Relaxed crystal structures

Mg3Fe12Ni8B6 (Fm-3m), relaxed in r2SCAN:
{"group": "Fm-3m", "cell": {"a": 10.715}, "sites": [["Mg", "8c", 0.25, 0.25, 0.25], ["Mg", "4a", 0, 0, 0], ["Ni", "32f", 0.386, 0.386, 0.386], ["Fe", "48h", 0, 0.1729, 0.1729], ["B", "24e", 0.2807, 0, 0]]}
